Relaxed structures: Pm-3m TbMg(110) on Fm-3m Cu(110)

4 cells of TbMg(110) on 9 of Cu(110), with [001] along [1-10]; the film is strained by −0.1% and −0.1% in the plane and +0.1% along its normal. The learned potential PET-MAD placed the film on the substrate, for up to three pairs of terminations. DFT then relaxed up to 6 Å on each side of the interface, with the rest of the substrate held and the rest of the film rigid, and the same atoms of each slab alone.

The interface (90 Cu, 20 Mg and 20 Tb atoms), relaxed in r2SCAN+rVV10:
130
Lattice="7.5718 0 0 0 10.7081 0 0 0 38.4" pbc="T T F"
Cu 1.266 1.783 7.231
Cu 3.789 1.783 7.231
Cu 6.313 1.783 7.231
Cu 1.266 5.352 7.231
Cu 3.789 5.352 7.231
Cu 6.313 5.352 7.231
Cu 1.266 8.921 7.231
Cu 3.789 8.921 7.231
Cu 6.313 8.921 7.231
Cu 0.004 3.568 8.367
Cu 2.528 3.568 8.367
Cu 5.052 3.568 8.367
Cu 0.004 7.137 8.367
Cu 2.528 7.137 8.367
Cu 5.052 7.137 8.367
Cu 0.004 10.706 8.367
Cu 2.528 10.706 8.367
Cu 5.052 10.706 8.367
Cu 1.267 1.785 9.664
Cu 3.791 1.785 9.664
Cu 6.315 1.785 9.664
Cu 1.267 5.354 9.664
Cu 3.791 5.354 9.664
Cu 6.315 5.354 9.664
Cu 1.267 8.924 9.664
Cu 3.791 8.924 9.664
Cu 6.315 8.924 9.664
Cu 0.001 0 10.899
Cu 2.525 0 10.899
Cu 5.049 0 10.899
Cu 0.001 3.569 10.899
Cu 2.525 3.569 10.899
Cu 5.049 3.569 10.899
Cu 0.001 7.139 10.899
Cu 2.525 7.139 10.899
Cu 5.049 7.139 10.899
Cu 1.262 1.785 12.137
Cu 3.786 1.785 12.137
Cu 6.31 1.785 12.137
Cu 1.262 5.354 12.137
Cu 3.786 5.354 12.137
Cu 6.31 5.354 12.137
Cu 1.262 8.924 12.137
Cu 3.786 8.924 12.137
Cu 6.31 8.924 12.137
Cu 2.525 3.601 13.393
Cu 5.044 3.602 13.393
Cu 7.57 3.609 13.389
Cu 2.518 7.139 13.401
Cu 5.05 7.139 13.402
Cu 7.57 7.139 13.419
Cu 2.525 10.677 13.393
Cu 5.043 10.676 13.393
Cu 7.57 10.669 13.388
Cu 1.263 1.785 14.567
Cu 6.304 1.785 14.565
Cu 3.783 1.785 14.652
Cu 1.257 5.409 14.707
Cu 3.782 5.416 14.676
Cu 6.308 5.409 14.708
Cu 1.257 8.869 14.707
Cu 3.782 8.863 14.676
Cu 6.307 8.869 14.708
Cu 2.538 3.635 15.858
Cu 5.023 3.636 15.857
Cu 7.567 3.611 15.855
Cu 2.539 10.643 15.858
Cu 5.022 10.642 15.857
Cu 7.567 10.668 15.851
Cu 2.513 7.139 15.989
Cu 5.048 7.139 15.991
Cu 7.566 7.14 16.053
Cu 1.36 1.785 16.915
Cu 6.198 1.785 16.91
Cu 3.778 1.786 17.142
Cu 1.223 5.325 17.341
Cu 3.78 5.341 17.256
Cu 6.336 5.324 17.346
Cu 3.78 8.938 17.258
Cu 1.224 8.955 17.34
Cu 6.335 8.957 17.344
Cu 2.46 0.08 18.33
Cu 5.097 0.088 18.327
Cu 7.563 0.445 18.26
Cu 7.563 3.118 18.264
Cu 2.459 3.492 18.33
Cu 5.098 3.484 18.327
Cu 2.536 7.139 18.484
Cu 5.023 7.139 18.487
Cu 7.567 7.144 18.651
Mg 1.778 1.789 20.23
Mg 5.804 1.789 20.232
Tb 0.009 4.662 20.305
Tb 3.791 4.802 20.325
Tb 3.791 9.487 20.329
Tb 0.008 9.631 20.318
Mg 1.733 7.145 20.885
Mg 5.85 7.144 20.883
Tb 3.791 1.798 23.108
Mg 1.89 4.506 23.085
Mg 5.693 4.505 23.083
Mg 1.894 9.797 23.087
Mg 5.69 9.798 23.086
Tb 0.006 1.795 23.154
Tb 3.792 7.151 23.315
Tb 0.005 7.154 23.397
Mg 1.899 1.797 25.867
Mg 5.685 1.797 25.867
Tb 0.006 4.474 25.867
Tb 3.792 4.474 25.867
Mg 1.899 7.151 25.867
Mg 5.685 7.151 25.867
Tb 0.006 9.828 25.867
Tb 3.792 9.828 25.867
Mg 1.901 4.476 28.514
Mg 5.687 4.476 28.514
Mg 1.901 9.83 28.514
Mg 5.687 9.83 28.514
Tb 0.001 1.795 28.575
Tb 3.787 1.795 28.575
Tb 0.001 7.149 28.575
Tb 3.787 7.149 28.575
Tb 0.003 4.465 31.108
Tb 3.788 4.465 31.108
Tb 0.003 9.819 31.108
Tb 3.788 9.819 31.108
Mg 1.895 1.79 31.243
Mg 5.681 1.79 31.243
Mg 1.895 7.143 31.243
Mg 5.681 7.143 31.243

The strained slab of Pm-3m TbMg(110) alone (20 Mg and 20 Tb atoms), relaxed in r2SCAN+rVV10:
40
Lattice="7.5718 0 0 0 10.7081 0 0 0 24" pbc="T T F"
Mg 1.901 1.802 6.478
Mg 5.687 1.802 6.478
Mg 1.901 7.156 6.478
Mg 5.687 7.156 6.478
Tb 0.008 4.479 6.828
Tb 3.794 4.479 6.828
Tb 0.008 9.833 6.828
Tb 3.794 9.833 6.828
Tb 0.008 1.803 9.198
Tb 3.794 1.803 9.198
Tb 0.008 7.157 9.198
Tb 3.794 7.157 9.198
Mg 1.901 4.481 9.402
Mg 5.687 4.481 9.402
Mg 1.901 9.835 9.402
Mg 5.687 9.835 9.402
Mg 1.901 1.804 12
Mg 5.687 1.804 12
Tb 0.008 4.481 12
Tb 3.794 4.481 12
Mg 1.901 7.158 12
Mg 5.687 7.158 12
Tb 0.008 9.835 12
Tb 3.794 9.835 12
Mg 1.903 4.483 14.648
Mg 5.689 4.483 14.648
Mg 1.903 9.837 14.648
Mg 5.689 9.837 14.648
Tb 0.003 1.802 14.709
Tb 3.789 1.802 14.709
Tb 0.003 7.156 14.709
Tb 3.789 7.156 14.709
Tb 0.005 4.471 17.241
Tb 3.791 4.471 17.241
Tb 0.005 9.826 17.241
Tb 3.791 9.826 17.241
Mg 1.898 1.796 17.376
Mg 5.684 1.796 17.376
Mg 1.898 7.15 17.376
Mg 5.684 7.15 17.376
